Relaxed point defects in Ca3In2O6 (Pmc21)

Each is one defect in a periodic cell, named by the atoms that it adds and removes. Nearby atoms may have rearranged, and its site needn't be the most stable one. Unless it was free, the lattice is the bulk crystal's, which may come from another functional.

Nb in place of one In atom (Ca36In23NbO72, atomic moments summing to 1.6 μB), loosely relaxed in r2SCAN:
132
Lattice="9.6607 0 0 0 10.9157 0 0 0 16.5935" pbc="T T T"
Ca 0 1.194 0.039
Ca 3.225 1.175 0.035
Ca 6.437 1.175 0.037
O 4.831 2.711 0.849
O 1.59 2.756 0.88
O 8.074 2.756 0.884
O 0.001 8.119 0.984
O 3.212 8.117 0.99
O 6.45 8.115 0.993
Nb 0.002 4.166 1.475
In 3.245 4.167 1.467
In 6.416 4.167 1.468
In 1.609 9.538 1.557
In 4.831 9.531 1.556
In 8.052 9.538 1.558
O 1.557 5.511 1.969
O 8.106 5.511 1.968
O 4.83 5.586 1.994
O 0 0.038 2.333
O 3.216 0.033 2.328
O 6.444 0.033 2.329
Ca 1.62 1.672 3.136
Ca 4.831 1.674 3.135
Ca 8.043 1.672 3.137
Ca 0 6.864 3.209
Ca 3.228 6.869 3.227
Ca 6.433 6.87 3.225
O 0.001 3.304 3.338
O 3.221 3.231 3.427
O 6.443 3.231 3.428
O 1.61 8.654 3.544
O 4.83 8.654 3.541
O 8.05 8.654 3.545
In -0.001 9.86 4.545
In 3.219 9.861 4.542
In 6.44 9.862 4.543
O 1.617 5.815 4.808
O 4.831 5.816 4.832
O 8.047 5.815 4.808
O 1.604 0.369 5.009
O 4.829 0.362 5.01
O 8.054 0.369 5.011
In 0.001 4.413 5.231
In 3.228 4.38 5.199
In 6.437 4.38 5.199
O 1.601 3.218 6.163
O 4.833 3.215 6.187
O 8.067 3.217 6.164
O 0.001 8.736 6.288
O 3.223 8.741 6.287
O 6.439 8.741 6.287
Ca 0.002 1.435 6.579
Ca 3.223 1.436 6.559
Ca 6.44 1.436 6.559
Ca 1.616 7.204 6.681
Ca 4.831 7.2 6.692
Ca 8.046 7.203 6.681
O 0.001 5.774 7.668
O 3.219 5.789 7.701
O 6.444 5.789 7.7
O 1.615 0.431 7.959
O 4.832 0.433 7.957
O 8.05 0.431 7.959
Ca 1.615 4.209 8.288
Ca 4.831 4.214 8.292
Ca 8.048 4.209 8.288
Ca 0.002 9.723 8.312
Ca 3.224 9.724 8.315
Ca 6.44 9.725 8.314
O 1.612 8.181 9.113
O 4.831 8.185 9.132
O 8.05 8.181 9.112
O 0.001 2.771 9.257
O 3.221 2.775 9.267
O 6.441 2.775 9.266
In 0 6.737 9.724
In 1.612 1.378 9.849
In 4.831 1.375 9.849
In 8.05 1.378 9.849
In 3.219 6.74 9.751
In 6.443 6.74 9.751
O 1.604 5.34 10.277
O 4.831 5.341 10.28
O 8.056 5.34 10.277
O 0.001 10.9 10.626
O 3.223 10.894 10.626
O 6.439 10.894 10.626
Ca 4.831 9.237 11.414
Ca 1.617 9.26 11.395
Ca 8.045 9.26 11.394
Ca 0 4.051 11.495
Ca 3.221 4.057 11.491
Ca 6.439 4.057 11.491
O 0 7.72 11.668
O 3.213 7.692 11.717
O 6.45 7.692 11.716
O 1.61 2.268 11.847
O 4.829 2.268 11.847
O 8.049 2.268 11.848
In 0 1.058 12.836
In 3.221 1.06 12.833
In 6.439 1.061 12.834
O 1.595 5.114 13.149
O 4.833 5.106 13.138
O 8.071 5.114 13.15
O 1.612 10.55 13.307
O 4.831 10.554 13.31
O 8.049 10.55 13.307
In 0.002 6.585 13.405
In 3.221 6.543 13.476
In 6.443 6.545 13.476
O 1.597 7.688 14.496
O 4.832 7.701 14.487
O 8.067 7.688 14.495
O 0 2.172 14.602
O 3.219 2.164 14.606
O 6.443 2.163 14.608
Ca 3.219 9.482 14.839
Ca 6.444 9.482 14.838
Ca 0.001 9.486 14.852
Ca 1.622 3.699 14.97
Ca 4.832 3.709 14.977
Ca 8.04 3.699 14.97
O 3.214 5.103 16.034
O 6.448 5.102 16.036
O 0.002 4.994 16.203
O 1.61 10.481 16.266
O 4.831 10.471 16.266
O 8.051 10.481 16.266
Ca 1.62 6.703 16.59
Ca 4.831 6.699 16.58
Ca 8.041 6.703 16.589

Nb in place of one In atom (Ca36In23NbO72, charge +1, atomic moments summing to 0.9 μB), loosely relaxed in r2SCAN:
132
Lattice="9.6607 0 0 0 10.9157 0 0 0 16.5935" pbc="T T T"
Ca 3.216 1.18 0.036
Ca 6.443 1.181 0.037
Ca 9.659 1.191 0.036
Ca 1.62 6.705 0.008
Ca 8.039 6.706 0.007
O 4.828 2.72 0.845
O 1.577 2.77 0.883
O 8.081 2.773 0.885
O 0 8.123 0.977
O 3.213 8.121 0.987
O 6.446 8.12 0.989
Nb 0.003 4.178 1.477
In 3.246 4.172 1.463
In 6.409 4.173 1.463
In 1.607 9.54 1.556
In 4.829 9.535 1.555
In 8.052 9.54 1.557
O 1.547 5.506 1.97
O 8.111 5.504 1.968
O 4.827 5.585 1.993
O 3.216 0.033 2.329
O 6.443 0.032 2.329
O 9.659 0.037 2.335
Ca 1.615 1.674 3.135
Ca 4.83 1.678 3.129
Ca 8.043 1.672 3.135
Ca 0.001 6.877 3.207
Ca 3.226 6.875 3.219
Ca 6.44 6.874 3.215
O 9.658 3.316 3.327
O 3.216 3.238 3.424
O 6.445 3.239 3.423
O 1.61 8.659 3.541
O 4.828 8.654 3.539
O 8.047 8.658 3.542
In 3.218 9.864 4.543
In 6.438 9.863 4.543
In 9.659 9.863 4.543
O 1.613 5.805 4.805
O 4.828 5.811 4.829
O 8.045 5.803 4.804
O 1.605 0.372 5.01
O 4.829 0.367 5.007
O 8.051 0.371 5.01
In 0 4.413 5.23
In 3.225 4.381 5.194
In 6.432 4.382 5.195
O 1.6 3.228 6.158
O 4.83 3.224 6.182
O 8.061 3.228 6.157
O -0.001 8.738 6.286
O 3.223 8.742 6.286
O 6.438 8.743 6.287
Ca 0 1.435 6.575
Ca 3.222 1.432 6.561
Ca 6.438 1.433 6.56
Ca 1.614 7.206 6.678
Ca 4.831 7.202 6.693
Ca 8.045 7.205 6.677
O -0.001 5.766 7.659
O 3.218 5.788 7.701
O 6.443 5.788 7.701
O 1.613 0.436 7.965
O 4.831 0.437 7.963
O 8.05 0.436 7.965
Ca 1.614 4.209 8.291
Ca 4.83 4.216 8.296
Ca 8.045 4.209 8.291
Ca 0.001 9.726 8.31
Ca 3.222 9.727 8.313
Ca 6.439 9.727 8.314
O 1.609 8.173 9.114
O 4.83 8.18 9.134
O 8.051 8.173 9.114
O -0.001 2.776 9.268
O 3.219 2.779 9.278
O 6.441 2.779 9.28
In -0.001 6.734 9.724
In 3.219 6.738 9.748
In 6.44 6.738 9.747
In 1.609 1.379 9.853
In 4.83 1.377 9.852
In 8.05 1.379 9.852
O 1.603 5.346 10.279
O 4.829 5.346 10.286
O 8.056 5.346 10.279
O 3.221 10.896 10.631
O 6.438 10.896 10.631
O 9.66 10.901 10.634
Ca 4.83 9.239 11.416
Ca 1.615 9.257 11.398
Ca 8.044 9.257 11.398
Ca -0.001 4.049 11.493
Ca 3.22 4.054 11.49
Ca 6.438 4.054 11.49
O 3.212 7.689 11.716
O 6.447 7.689 11.716
O 9.66 7.714 11.674
O 1.609 2.269 11.852
O 4.828 2.269 11.851
O 8.048 2.269 11.852
In 3.219 1.06 12.833
In 6.439 1.06 12.833
In 9.659 1.057 12.835
O 4.829 5.115 13.145
O 1.592 5.122 13.157
O 8.067 5.123 13.158
O 1.609 10.55 13.308
O 4.829 10.556 13.309
O 8.049 10.551 13.307
In -0.001 6.584 13.403
In 3.219 6.546 13.467
In 6.439 6.546 13.467
O 1.596 7.673 14.491
O 4.831 7.688 14.479
O 8.065 7.672 14.491
O 3.216 2.166 14.603
O 6.442 2.165 14.603
O 9.659 2.173 14.599
Ca 3.217 9.483 14.837
Ca 6.442 9.483 14.834
Ca 9.659 9.484 14.85
Ca 1.619 3.695 14.973
Ca 4.829 3.706 14.98
Ca 8.039 3.694 14.972
O 3.209 5.105 16.03
O 6.449 5.105 16.029
O -0.001 4.996 16.206
O 1.61 10.48 16.261
O 4.831 10.476 16.262
O 8.049 10.48 16.262
Ca 4.829 6.7 16.588

Co in place of one In atom (Ca36CoIn23O72, atomic moments summing to 3.9 μB), loosely relaxed in r2SCAN:
132
Lattice="9.6607 0 0 0 10.9157 0 0 0 16.5935" pbc="T T T"
Ca 6.44 1.185 0.021
Ca 1.61 6.695 0
O 1.61 2.72 0.835
O 4.826 2.724 0.834
O 8.054 2.724 0.835
O 0.002 8.135 0.992
O 3.218 8.135 0.99
O 6.44 8.138 0.984
In 0.002 4.172 1.463
In 3.218 4.173 1.462
In 6.44 4.176 1.452
In 1.61 9.542 1.562
In 4.827 9.537 1.561
In 8.054 9.537 1.56
O 1.61 5.572 1.995
O 4.831 5.571 1.991
O 8.05 5.57 1.991
O 0.005 0.024 2.345
O 3.215 0.025 2.345
O 6.44 0.022 2.336
Ca 1.611 1.67 3.143
Ca 4.828 1.678 3.118
Ca 8.053 1.678 3.117
Ca 0.001 6.866 3.202
Ca 3.219 6.866 3.203
Ca 6.44 6.864 3.207
O 0.003 3.23 3.431
O 3.218 3.23 3.43
O 6.441 3.231 3.423
O 1.61 8.667 3.571
O 4.826 8.656 3.561
O 8.054 8.656 3.561
In 6.44 9.868 4.541
In 3.223 9.867 4.567
In 9.658 9.866 4.565
O 1.611 5.813 4.856
O 4.831 5.805 4.851
O 8.051 5.805 4.852
O 4.83 0.377 5.016
O 8.052 0.378 5.015
O 1.61 0.376 5.085
In 0.004 4.382 5.188
In 3.218 4.381 5.188
In 6.441 4.376 5.184
O 1.611 3.221 6.191
O 4.827 3.224 6.192
O 8.057 3.224 6.192
O 6.44 8.744 6.291
O 0.005 8.778 6.339
O 3.217 8.778 6.34
Ca 6.44 1.435 6.561
Ca 3.232 1.458 6.597
Ca 9.647 1.454 6.59
Ca 1.611 7.219 6.716
Ca 4.825 7.214 6.701
Ca 8.057 7.215 6.701
O 0 5.797 7.724
O 3.222 5.798 7.725
O 6.442 5.796 7.724
O 4.827 0.432 7.956
O 8.056 0.433 7.955
O 1.613 0.547 8.196
Ca 1.611 4.195 8.31
Ca 4.827 4.21 8.303
Ca 8.054 4.211 8.302
Ca 6.441 9.728 8.319
Ca 3.223 9.747 8.387
Ca 9.66 9.748 8.384
O 1.61 8.186 9.135
O 4.832 8.183 9.141
O 8.052 8.184 9.142
O 0.049 2.735 9.271
O 3.174 2.739 9.264
O 6.439 2.761 9.258
Co 1.595 1.455 9.791
In 0.004 6.732 9.763
In 3.218 6.732 9.764
In 6.441 6.729 9.76
In 4.8 1.368 9.852
In 8.072 1.37 9.851
O 1.61 5.335 10.288
O 4.825 5.33 10.287
O 8.057 5.33 10.288
O 3.242 10.885 10.628
O 6.442 10.888 10.623
O 9.646 10.897 10.623
Ca 4.838 9.232 11.422
Ca 8.046 9.233 11.42
Ca 1.612 9.287 11.377
Ca 0.008 4.021 11.48
Ca 3.211 4.017 11.474
Ca 6.439 4.049 11.5
O 1.61 2.174 11.644
O 0.01 7.698 11.713
O 3.211 7.696 11.713
O 6.443 7.672 11.719
O 4.834 2.268 11.835
O 8.045 2.269 11.835
In 0.006 1.034 12.768
In 3.213 1.031 12.765
In 6.439 1.055 12.829
O 1.609 5.085 13.121
O 4.832 5.111 13.134
O 8.051 5.111 13.134
O 1.608 10.543 13.295
O 4.834 10.547 13.302
O 8.047 10.547 13.299
In 0.002 6.536 13.457
In 3.22 6.533 13.456
In 6.442 6.536 13.486
O 0.016 2.171 14.523
O 3.202 2.169 14.521
O 1.612 7.671 14.476
O 4.828 7.689 14.477
O 8.056 7.69 14.478
O 6.441 2.167 14.587
Ca 0.002 9.483 14.831
Ca 3.219 9.483 14.833
Ca 6.441 9.484 14.848
Ca 1.61 3.714 14.984
Ca 4.824 3.702 14.967
Ca 8.056 3.704 14.968
O 0 5.104 16.021
O 3.221 5.104 16.02
O 6.44 5.111 16.006
O 1.61 10.475 16.256
O 4.827 10.477 16.26
O 8.056 10.477 16.26
Ca 0.004 1.193 16.577
Ca 3.218 1.192 16.577
Ca 4.829 6.695 16.59
Ca 8.052 6.695 16.59

Co in place of one In atom (Ca36CoIn23O72, charge +2, atomic moments summing to 1.9 μB), loosely relaxed in r2SCAN:
132
Lattice="9.6607 0 0 0 10.9157 0 0 0 16.5935" pbc="T T T"
Ca 0 1.191 0.03
Ca 3.227 1.153 0.036
Ca 6.434 1.154 0.039
Ca 1.598 6.665 0.011
Ca 4.83 6.681 0.006
Ca 8.061 6.665 0.011
O 4.829 2.703 0.864
O 1.465 2.836 0.906
O 8.194 2.84 0.907
O 3.197 8.067 1.031
O 6.462 8.067 1.032
O 9.66 8.09 0.995
Co 0 4.161 1.452
In 3.214 4.155 1.483
In 6.443 4.155 1.482
In 1.607 9.529 1.56
In 4.829 9.52 1.563
In 8.053 9.529 1.561
O 1.352 5.361 1.934
O 8.308 5.359 1.931
O 4.829 5.568 2.017
O -0.001 0.034 2.326
O 3.215 0.042 2.321
O 6.444 0.041 2.32
Ca 1.599 1.693 3.114
Ca 4.831 1.692 3.148
Ca 8.059 1.691 3.114
O 9.658 3.381 3.149
Ca 0 6.881 3.201
Ca 3.261 6.918 3.272
Ca 6.399 6.917 3.271
O 3.201 3.249 3.428
O 6.462 3.251 3.428
O 1.615 8.66 3.541
O 4.829 8.67 3.545
O 8.044 8.66 3.541
In 9.66 9.868 4.543
In 3.214 9.887 4.551
In 6.445 9.885 4.551
O 1.616 5.812 4.742
O 8.045 5.812 4.741
O 4.831 5.832 4.833
O 1.6 0.391 4.988
O 4.83 0.376 5.007
O 8.059 0.391 4.989
In 0.001 4.406 5.126
In 3.232 4.398 5.209
In 6.43 4.398 5.21
O 1.573 3.243 6.104
O 8.09 3.244 6.104
O 4.831 3.229 6.169
O 0 8.74 6.273
O 3.219 8.734 6.265
O 6.442 8.734 6.266
Ca 0.001 1.433 6.579
Ca 3.222 1.442 6.559
Ca 6.44 1.443 6.559
Ca 1.609 7.207 6.664
Ca 4.831 7.213 6.71
Ca 8.052 7.206 6.664
O 0.001 5.791 7.667
O 3.212 5.768 7.657
O 6.45 5.768 7.657
O 4.832 0.439 7.948
O 1.615 0.437 7.951
O 8.049 0.438 7.951
Ca 1.603 4.212 8.274
Ca 4.831 4.213 8.293
Ca 8.057 4.212 8.275
Ca 0.001 9.722 8.296
Ca 3.223 9.726 8.293
Ca 6.44 9.727 8.294
O 1.617 8.175 9.101
O 4.831 8.17 9.118
O 8.045 8.174 9.102
O 0 2.776 9.253
O 3.218 2.78 9.259
O 6.442 2.78 9.258
In 0 6.737 9.707
In 3.214 6.74 9.736
In 6.446 6.739 9.737
In 1.612 1.385 9.841
In 4.831 1.379 9.84
In 8.048 1.385 9.841
O 1.607 5.347 10.273
O 8.053 5.347 10.273
O 4.829 5.357 10.273
O -0.001 10.908 10.622
O 3.223 10.9 10.621
O 6.437 10.899 10.62
Ca 4.83 9.243 11.405
Ca 1.617 9.269 11.378
Ca 8.043 9.27 11.379
Ca 0 4.046 11.484
Ca 3.222 4.05 11.474
Ca 6.438 4.051 11.472
O -0.001 7.722 11.66
O 3.209 7.693 11.715
O 6.451 7.693 11.716
O 1.613 2.27 11.848
O 4.829 2.27 11.847
O 8.046 2.271 11.848
In 3.22 1.062 12.83
In 6.439 1.064 12.83
In 9.66 1.05 12.821
O 1.587 5.121 13.179
O 4.831 5.111 13.157
O 8.072 5.12 13.179
O 1.613 10.546 13.303
O 8.045 10.546 13.304
O 4.831 10.556 13.308
In 9.66 6.591 13.38
In 3.22 6.545 13.459
In 6.441 6.546 13.459
O 1.591 7.659 14.514
O 4.831 7.679 14.494
O 8.072 7.659 14.516
O 3.218 2.154 14.621
O 6.442 2.154 14.622
O 9.659 2.157 14.593
Ca 0 9.492 14.847
Ca 3.217 9.484 14.817
Ca 6.444 9.483 14.816
Ca 1.616 3.669 14.981
Ca 4.829 3.7 14.99
Ca 8.043 3.669 14.982
O 3.194 5.077 16.085
O 6.464 5.078 16.083
O 0.001 4.85 16.345
O 1.614 10.47 16.272
O 4.831 10.45 16.274
O 8.046 10.47 16.273

Co in place of one In atom (Ca36CoIn23O72, charge -2, atomic moments summing to 2.2 μB), loosely relaxed in r2SCAN:
132
Lattice="9.6607 0 0 0 10.9157 0 0 0 16.5935" pbc="T T T"
Ca 3.214 1.207 0.023
Ca 6.442 1.204 0.021
Ca 4.831 6.693 -0.001
Ca 9.659 1.259 0.06
O 1.628 2.73 0.837
O 4.827 2.734 0.834
O 8.023 2.72 0.838
O 3.223 8.144 0.967
O 6.44 8.14 0.971
O 0.002 8.151 0.951
In 3.177 4.17 1.458
In 6.484 4.168 1.455
In 1.609 9.539 1.546
In 8.052 9.538 1.546
In 4.831 9.535 1.552
Co 9.656 4.124 1.666
O 8.074 5.548 1.954
O 1.609 5.561 1.96
O 4.835 5.56 1.981
O 0 0.012 2.332
O 3.223 0.015 2.332
O 6.437 0.011 2.334
Ca 1.601 1.698 3.09
Ca 4.831 1.675 3.103
Ca 8.064 1.697 3.087
Ca 0.005 6.765 3.13
Ca 3.214 6.839 3.187
Ca 6.452 6.838 3.187
O 3.229 3.213 3.437
O 6.436 3.212 3.433
O 0.007 3.197 3.486
O 1.611 8.636 3.537
O 4.832 8.636 3.546
O 8.052 8.635 3.536
In -0.001 9.838 4.519
In 3.217 9.853 4.524
In 6.444 9.853 4.524
O 1.617 5.807 4.846
O 4.829 5.806 4.846
O 8.046 5.806 4.84
O 1.61 0.359 4.996
O 4.83 0.361 5.004
O 8.049 0.36 4.996
In 0.003 4.368 5.198
In 3.22 4.366 5.185
In 6.443 4.365 5.182
O 1.622 3.209 6.211
O 4.831 3.209 6.2
O 8.046 3.209 6.211
O 3.217 8.749 6.298
O 6.445 8.749 6.298
O 0.001 8.754 6.304
Ca 0.002 1.423 6.527
Ca 3.221 1.428 6.545
Ca 6.443 1.429 6.545
Ca 1.607 7.201 6.685
Ca 4.831 7.205 6.683
Ca 8.055 7.2 6.682
O 0.001 5.809 7.731
O 3.222 5.809 7.726
O 6.441 5.81 7.726
O 1.611 0.427 7.956
O 4.832 0.422 7.96
O 8.054 0.426 7.956
Ca 1.609 4.214 8.296
Ca 4.831 4.214 8.292
Ca 8.052 4.214 8.296
Ca 0.002 9.724 8.337
Ca 3.217 9.723 8.332
Ca 6.446 9.723 8.332
O 4.831 8.192 9.136
O 1.605 8.191 9.162
O 8.057 8.191 9.162
O 0 2.771 9.272
O 3.221 2.77 9.266
O 6.44 2.77 9.267
In 1.607 1.37 9.849
In 4.83 1.376 9.847
In 8.054 1.369 9.849
In 0 6.738 9.797
In 3.221 6.737 9.761
In 6.44 6.737 9.761
O 1.612 5.333 10.278
O 4.83 5.334 10.283
O 8.048 5.333 10.278
O 0 10.868 10.625
O 3.216 10.882 10.627
O 6.444 10.882 10.628
Ca 4.83 9.243 11.416
Ca -0.001 4.077 11.53
Ca 3.217 4.062 11.521
Ca 6.443 4.062 11.522
Ca 1.598 9.205 11.455
Ca 8.064 9.205 11.454
O 3.233 7.685 11.717
O 6.428 7.686 11.717
O 1.605 2.259 11.834
O 4.829 2.262 11.837
O 8.054 2.258 11.833
O 0.001 7.63 11.8
In -0.001 1.066 12.846
In 3.217 1.061 12.836
In 6.442 1.061 12.834
O 1.667 5.079 13.098
O 4.832 5.113 13.133
O 7.997 5.08 13.097
O 1.607 10.561 13.309
O 4.83 10.555 13.305
O 8.052 10.561 13.308
In 3.218 6.542 13.493
In 6.446 6.541 13.492
In 0.001 6.459 13.632
O 1.657 7.738 14.479
O 4.832 7.703 14.484
O 8.006 7.738 14.478
O 0 2.193 14.591
O 3.218 2.186 14.58
O 6.443 2.187 14.579
Ca 0 9.479 14.874
Ca 3.22 9.482 14.866
Ca 6.442 9.482 14.864
Ca 1.604 3.739 15.015
Ca 4.831 3.724 14.989
Ca 8.059 3.738 15.015
O 0 5.384 15.562
O 3.227 5.132 15.991
O 6.439 5.131 15.992
O 1.605 10.502 16.259
O 4.83 10.49 16.259
O 8.054 10.5 16.259
Ca 1.599 6.683 16.591
Ca 8.066 6.684 16.589

Co in place of one In atom (Ca36CoIn23O72, charge -1, atomic moments summing to 2.9 μB), loosely relaxed in r2SCAN:
132
Lattice="9.6607 0 0 0 10.9157 0 0 0 16.5935" pbc="T T T"
Ca 3.215 1.202 0.021
Ca 6.446 1.201 0.02
Ca 0 1.256 0.049
O 4.831 2.729 0.849
O 1.603 2.731 0.865
O 8.054 2.728 0.864
O 0 8.144 0.958
O 3.22 8.126 0.985
O 6.442 8.125 0.987
In 3.176 4.165 1.46
In 6.487 4.165 1.46
In 1.609 9.532 1.549
In 8.052 9.533 1.549
In 4.831 9.528 1.557
Co 0.002 4.112 1.697
O 1.553 5.517 1.954
O 8.115 5.514 1.952
O 4.832 5.554 1.987
O 0.001 0.008 2.342
O 3.223 0.012 2.341
O 6.439 0.011 2.341
Ca 1.6 1.694 3.097
Ca 4.831 1.678 3.114
Ca 8.062 1.694 3.096
Ca 0.002 6.783 3.131
Ca 3.212 6.843 3.184
Ca 6.45 6.843 3.183
O 3.224 3.217 3.443
O 6.439 3.217 3.443
O 0.001 3.226 3.461
O 1.613 8.636 3.54
O 4.83 8.635 3.55
O 8.048 8.636 3.54
In 0 9.84 4.521
In 3.217 9.854 4.529
In 6.444 9.854 4.528
O 1.618 5.797 4.84
O 4.831 5.797 4.847
O 8.043 5.797 4.839
O 1.609 0.361 4.997
O 4.831 0.36 5.005
O 8.052 0.361 4.997
In 0.001 4.377 5.203
In 3.224 4.368 5.189
In 6.439 4.368 5.188
O 1.616 3.221 6.201
O 4.832 3.217 6.198
O 8.047 3.222 6.201
O 3.218 8.747 6.294
O 6.444 8.748 6.294
O 0.001 8.752 6.298
Ca 0.001 1.421 6.529
Ca 3.22 1.425 6.544
Ca 6.444 1.425 6.544
Ca 1.607 7.205 6.68
Ca 4.831 7.208 6.682
Ca 8.054 7.205 6.68
O 0.001 5.797 7.708
O 3.221 5.801 7.713
O 6.442 5.801 7.713
O 1.61 0.433 7.958
O 4.833 0.428 7.962
O 8.054 0.433 7.958
Ca 1.609 4.213 8.302
Ca 4.831 4.214 8.299
Ca 8.052 4.213 8.302
Ca 0.002 9.726 8.327
Ca 3.217 9.724 8.324
Ca 6.447 9.724 8.324
O 4.832 8.185 9.126
O 1.603 8.184 9.152
O 8.06 8.185 9.152
O 0.001 2.774 9.277
O 3.221 2.77 9.267
O 6.441 2.77 9.267
In 4.83 1.378 9.849
In 0 6.737 9.787
In 3.221 6.738 9.753
In 6.441 6.738 9.753
In 1.608 1.373 9.851
In 8.055 1.373 9.851
O 1.612 5.343 10.274
O 4.831 5.344 10.282
O 8.049 5.343 10.274
O 0.001 10.874 10.625
O 3.217 10.886 10.627
O 6.444 10.887 10.627
Ca 4.831 9.248 11.415
Ca 0 4.075 11.522
Ca 3.218 4.062 11.516
Ca 6.443 4.062 11.516
Ca 1.597 9.21 11.452
Ca 8.065 9.21 11.452
O 3.233 7.691 11.705
O 6.429 7.691 11.705
O 1.607 2.26 11.836
O 4.83 2.262 11.841
O 8.053 2.26 11.836
O 0.001 7.633 11.79
In 0 1.068 12.847
In 3.216 1.065 12.84
In 6.444 1.065 12.84
O 1.668 5.093 13.095
O 4.832 5.123 13.134
O 7.994 5.093 13.094
O 1.608 10.564 13.307
O 4.83 10.561 13.302
O 8.053 10.564 13.307
In 3.221 6.555 13.477
In 6.443 6.556 13.477
In 0.001 6.471 13.616
O 1.659 7.735 14.477
O 4.832 7.701 14.483
O 8.006 7.736 14.476
O 0 2.196 14.587
O 3.215 2.188 14.586
O 6.446 2.187 14.586
Ca 0.001 9.484 14.874
Ca 3.22 9.488 14.859
Ca 6.443 9.488 14.858
Ca 1.598 3.744 15.008
Ca 4.831 3.722 14.983
Ca 8.064 3.744 15.008
O 0 5.374 15.574
O 3.226 5.118 16.008
O 6.437 5.118 16.008
O 1.61 10.496 16.267
O 4.831 10.483 16.269
O 8.053 10.495 16.267
Ca 1.592 6.67 16.587
Ca 4.832 6.687 16.591
Ca 8.071 6.67 16.586

Co in place of one In atom (Ca36CoIn23O72, charge +1, atomic moments summing to 1 μB), loosely relaxed in r2SCAN:
132
Lattice="9.6607 0 0 0 10.9157 0 0 0 16.5935" pbc="T T T"
Ca 6.441 1.189 0.018
Ca 1.61 6.705 0.004
Ca 4.828 6.704 0.001
Ca 8.054 6.704 0.001
O 1.61 2.732 0.829
O 4.829 2.734 0.825
O 8.052 2.734 0.824
O 0.002 8.145 0.98
O 3.218 8.145 0.979
O 6.44 8.148 0.969
In 0.001 4.177 1.461
In 3.219 4.178 1.461
In 6.441 4.18 1.451
In 1.611 9.547 1.557
In 4.827 9.541 1.553
In 8.054 9.542 1.552
O 1.61 5.574 1.991
O 4.834 5.572 1.987
O 8.048 5.572 1.987
O 0.005 0.026 2.341
O 3.216 0.026 2.34
O 6.441 0.021 2.328
Ca 1.611 1.668 3.141
Ca 4.829 1.673 3.113
Ca 8.052 1.672 3.112
Ca 0.001 6.866 3.197
Ca 3.22 6.866 3.197
Ca 6.44 6.866 3.203
O 0.001 3.223 3.421
O 3.22 3.224 3.421
O 6.442 3.223 3.418
O 1.611 8.665 3.564
O 4.827 8.653 3.554
O 8.053 8.655 3.555
In 6.439 9.859 4.536
In 3.224 9.86 4.556
In 9.659 9.859 4.556
O 1.611 5.805 4.851
O 4.832 5.797 4.85
O 8.05 5.796 4.851
O 4.83 0.37 5.015
O 8.051 0.369 5.016
O 1.612 0.366 5.088
In 0.004 4.374 5.171
In 3.219 4.374 5.172
In 6.441 4.367 5.167
O 1.61 3.224 6.186
O 4.827 3.221 6.198
O 8.061 3.218 6.199
O 6.442 8.734 6.29
O 0.007 8.769 6.333
O 3.215 8.767 6.331
Ca 6.441 1.427 6.546
Ca 0.003 1.447 6.563
Ca 3.225 1.455 6.569
Ca 1.61 7.205 6.703
Ca 4.825 7.209 6.685
Ca 8.059 7.209 6.686
O 0 5.78 7.732
O 3.224 5.784 7.732
O 6.441 5.787 7.739
O 4.82 0.432 7.962
O 8.068 0.438 7.964
O 1.618 0.57 8.207
Ca 1.616 4.179 8.307
Ca 4.83 4.218 8.288
Ca 8.046 4.223 8.285
Ca 6.443 9.725 8.304
Ca 0.02 9.741 8.356
Ca 3.203 9.741 8.351
O 1.612 8.182 9.143
O 4.826 8.195 9.158
O 8.056 8.193 9.159
O 0.198 2.606 9.34
O 3.032 2.613 9.322
O 6.445 2.763 9.255
In 4.803 1.373 9.84
In 0.005 6.725 9.759
In 3.216 6.724 9.759
In 6.441 6.719 9.761
Co 1.601 1.355 9.871
In 8.073 1.362 9.851
O 1.609 5.327 10.283
O 4.819 5.31 10.281
O 8.065 5.307 10.281
O 0.16 0.099 10.547
O 3.046 0.111 10.543
O 6.434 10.873 10.615
Ca 1.606 9.248 11.401
Ca 4.846 9.187 11.423
Ca 8.034 9.189 11.424
Ca 0.017 4.038 11.512
Ca 3.203 4.035 11.501
Ca 6.44 4.05 11.515
O 1.612 2.177 11.626
O 0.005 7.686 11.714
O 3.213 7.689 11.713
O 6.44 7.654 11.728
O 4.825 2.253 11.816
O 8.054 2.257 11.817
In 0.019 1.045 12.79
In 3.203 1.05 12.798
In 6.441 1.051 12.824
O 1.611 5.084 13.121
O 4.828 5.107 13.132
O 8.056 5.107 13.133
O 1.615 10.545 13.285
O 4.811 10.549 13.252
O 8.069 10.549 13.255
In 0.003 6.532 13.477
In 3.22 6.532 13.474
In 6.443 6.519 13.516
O 0.023 2.19 14.522
O 3.199 2.193 14.526
O 1.612 7.674 14.472
O 4.83 7.694 14.473
O 8.054 7.694 14.474
O 6.441 2.166 14.573
Ca 0.005 9.479 14.842
Ca 3.217 9.477 14.844
Ca 6.441 9.478 14.858
Ca 1.61 3.734 15.006
Ca 4.828 3.71 14.98
Ca 8.055 3.709 14.981
O 3.223 5.121 16.011
O 6.441 5.129 15.987
O 9.658 5.122 16.011
O 1.611 10.483 16.25
O 4.826 10.484 16.246
O 8.057 10.484 16.246
Ca 0.005 1.199 16.58
Ca 3.217 1.199 16.582
